Relaxed structures: R-3m SrSn2As2(0001) on R-3m BaGeF6(11-20)

6 cells of SrSn2As2(0001) on 3 of BaGeF6(11-20), with [10-10] along [0001]; the film is strained by −0.8% and −3.7% in the plane and +2.6% along its normal. The learned potential PET-MAD placed the film on the substrate, for up to three pairs of terminations. DFT then relaxed up to 6 Å on each side of the interface, with the rest of the substrate held and the rest of the film rigid, and the same atoms of each slab alone.

The strained slab of R-3m SrSn2As2(0001) alone (24 As, 24 Sn and 12 Sr atoms), relaxed in r2SCAN+rVV10:
60
Lattice="3.4507 6.157 0 -10.9857 6.157 0 0 0 30.24" pbc="T T F"
Sn 0.49 3.566 7.137
Sn -3.172 5.618 7.136
Sn -6.834 7.671 7.137
Sn 0.384 7.67 7.137
Sn -3.278 9.723 7.137
Sn -6.939 11.775 7.137
As -1.91 3.576 8.565
As -5.572 5.629 8.565
As 1.646 5.629 8.566
As -9.234 7.681 8.566
As -2.016 7.681 8.565
As -5.678 9.733 8.565
Sr -0.644 1.543 10.574
Sr -4.306 3.595 10.574
Sr -7.968 5.648 10.573
Sr -0.75 5.648 10.574
Sr -4.411 7.7 10.574
Sr -8.073 9.752 10.574
As 0.517 3.614 12.571
As -3.145 5.666 12.571
As -6.807 7.718 12.571
As 0.412 7.718 12.571
As -3.25 9.771 12.571
As -6.912 11.823 12.571
Sn -1.887 3.613 13.963
Sn -5.549 5.665 13.963
Sn 1.669 5.665 13.963
Sn -9.211 7.718 13.963
Sn -1.993 7.718 13.963
Sn -5.654 9.77 13.963
Sn -0.626 1.57 16.27
Sn -4.287 3.622 16.27
Sn -7.949 5.674 16.27
Sn -0.731 5.674 16.27
Sn -4.393 7.727 16.27
Sn -8.055 9.779 16.27
As 0.525 3.623 17.665
As -3.137 5.675 17.665
As -6.799 7.727 17.665
As 0.419 7.727 17.665
As -3.243 9.78 17.665
As -6.905 11.832 17.665
Sr -1.874 3.639 19.685
Sr -5.536 5.691 19.685
Sr 1.682 5.691 19.685
Sr -9.198 7.744 19.685
Sr -1.98 7.744 19.685
Sr -5.642 9.796 19.685
As -0.609 1.604 21.65
As -4.271 3.656 21.65
As -7.933 5.708 21.65
As -0.715 5.708 21.65
As -4.377 7.761 21.65
As -8.038 9.813 21.65
Sn 0.549 3.667 23.074
Sn -3.113 5.719 23.074
Sn -6.775 7.772 23.074
Sn 0.443 7.772 23.074
Sn -3.218 9.824 23.074
Sn -6.88 11.876 23.074
